Relaxed structures: Fm-3m Ag(111) on R-3m GeSb2Te4(0001)

9 cells of Ag(111) on 4 of GeSb2Te4(0001), with [01-1] along [1-210]; the film is strained by −1.6% and −1.6% in the plane and +1.4% along its normal. The learned potential PET-MAD placed the film on the substrate, for up to three pairs of terminations. DFT then relaxed up to 6 Å on each side of the interface, with the rest of the substrate held and the rest of the film rigid, and the same atoms of each slab alone.

The interface (Ag45Ge8Sb16Te32), relaxed in r2SCAN+rVV10:
101
Lattice="8.5197 0 0 -4.2598 7.3783 0 0 0 50.4" pbc="T T F"
Te 0.002 2.46 6.877
Te 4.262 2.46 6.877
Te -2.128 6.149 6.877
Te 2.132 6.149 6.877
Sb 2.136 1.232 8.576
Sb 6.395 1.232 8.576
Sb 0.006 4.921 8.576
Sb 4.265 4.921 8.576
Te 0.001 0.002 10.586
Te 4.261 0.002 10.586
Te -2.129 3.692 10.586
Te 2.131 3.692 10.586
Ge 0 2.459 12.243
Ge 4.26 2.459 12.243
Ge -2.13 6.149 12.243
Ge 2.13 6.149 12.243
Te 2.13 1.23 13.932
Te 6.39 1.23 13.932
Te 0 4.919 13.932
Te 4.26 4.919 13.932
Sb 0 0 15.94
Sb 4.26 0 15.94
Sb -2.13 3.689 15.94
Sb 2.13 3.689 15.94
Te 0 2.459 17.64
Te 4.26 2.459 17.64
Te -2.13 6.149 17.64
Te 2.13 6.149 17.64
Te 2.13 1.23 20.595
Te 6.39 1.23 20.595
Te 0 4.919 20.595
Te 4.26 4.919 20.595
Sb 0 0 22.295
Sb 4.26 0 22.295
Sb -2.13 3.689 22.295
Sb 2.13 3.689 22.295
Te 0 2.459 24.304
Te 4.26 2.459 24.304
Te -2.13 6.149 24.304
Te 2.13 6.149 24.304
Ge 2.13 1.23 25.993
Ge 6.39 1.23 25.993
Ge 0 4.919 25.993
Ge 4.26 4.919 25.993
Te 0.004 7.372 27.644
Te -2.127 3.687 27.683
Te 2.136 3.685 27.689
Te -4.254 7.373 27.687
Sb 4.24 2.452 29.633
Sb -2.138 6.162 29.618
Sb 2.102 6.159 29.636
Sb -0.016 2.469 29.73
Te 4.271 4.909 31.321
Te 2.134 1.214 31.477
Te 6.406 1.218 31.485
Te 0.008 4.912 31.482
Ag -0.064 2.369 34.035
Ag -2.905 7.281 34.047
Ag -0.059 7.285 34.044
Ag 2.785 2.379 34.067
Ag 5.612 2.38 34.061
Ag -1.491 4.825 34.05
Ag 1.374 4.824 34.064
Ag 4.2 4.828 34.1
Ag 2.786 7.277 34.054
Ag -0.052 0.725 36.422
Ag 2.791 0.719 36.436
Ag 5.625 0.721 36.434
Ag -1.471 3.183 36.425
Ag 1.363 3.181 36.427
Ag 4.208 3.177 36.434
Ag -2.885 5.646 36.43
Ag -0.053 5.644 36.436
Ag 2.782 5.647 36.432
Ag 1.399 1.524 38.794
Ag 4.239 1.524 38.794
Ag 7.079 1.524 38.794
Ag -0.021 3.984 38.794
Ag 2.819 3.984 38.794
Ag 5.659 3.984 38.794
Ag -1.441 6.443 38.794
Ag 1.399 6.443 38.794
Ag 4.239 6.443 38.794
Ag -0.016 2.343 41.177
Ag 2.824 2.343 41.177
Ag 5.663 2.343 41.177
Ag -1.436 4.802 41.177
Ag 1.404 4.802 41.177
Ag 4.244 4.802 41.177
Ag -2.856 7.262 41.177
Ag -0.016 7.262 41.177
Ag 2.824 7.262 41.177
Ag -0.019 0.705 43.572
Ag 2.821 0.705 43.572
Ag 5.661 0.705 43.572
Ag -1.439 3.164 43.572
Ag 1.401 3.164 43.572
Ag 4.241 3.164 43.572
Ag -2.859 5.624 43.572
Ag -0.019 5.624 43.572
Ag 2.821 5.624 43.572

The strained slab of Fm-3m Ag(111) alone (Ag45), relaxed in r2SCAN+rVV10:
45
Lattice="8.5197 0 0 -4.2598 7.3783 0 0 0 23.04" pbc="T T F"
Ag -0.06 2.352 6.742
Ag 2.779 2.353 6.743
Ag 5.621 2.352 6.742
Ag -1.481 4.812 6.745
Ag 1.358 4.814 6.743
Ag 4.2 4.81 6.742
Ag -2.898 7.272 6.743
Ag -0.059 7.272 6.74
Ag 2.782 7.27 6.743
Ag -0.06 0.714 9.143
Ag 2.781 0.712 9.142
Ag 5.621 0.714 9.146
Ag -1.478 3.175 9.144
Ag 1.361 3.174 9.144
Ag 4.201 3.174 9.143
Ag -2.9 5.634 9.144
Ag -0.06 5.635 9.145
Ag 2.781 5.633 9.144
Ag 1.362 1.542 11.523
Ag 4.202 1.542 11.523
Ag 7.041 1.542 11.523
Ag -0.058 4.001 11.523
Ag 2.781 4.001 11.523
Ag 5.621 4.001 11.523
Ag -1.478 6.46 11.523
Ag 1.362 6.46 11.523
Ag 4.202 6.46 11.523
Ag -0.054 2.36 13.905
Ag 2.786 2.36 13.905
Ag 5.626 2.36 13.905
Ag -1.474 4.819 13.905
Ag 1.366 4.819 13.905
Ag 4.206 4.819 13.905
Ag -2.893 7.279 13.905
Ag -0.054 7.279 13.905
Ag 2.786 7.279 13.905
Ag -0.056 0.722 16.3
Ag 2.784 0.722 16.3
Ag 5.624 0.722 16.3
Ag -1.476 3.181 16.3
Ag 1.364 3.181 16.3
Ag 4.204 3.181 16.3
Ag -2.896 5.641 16.3
Ag -0.056 5.641 16.3
Ag 2.784 5.641 16.3
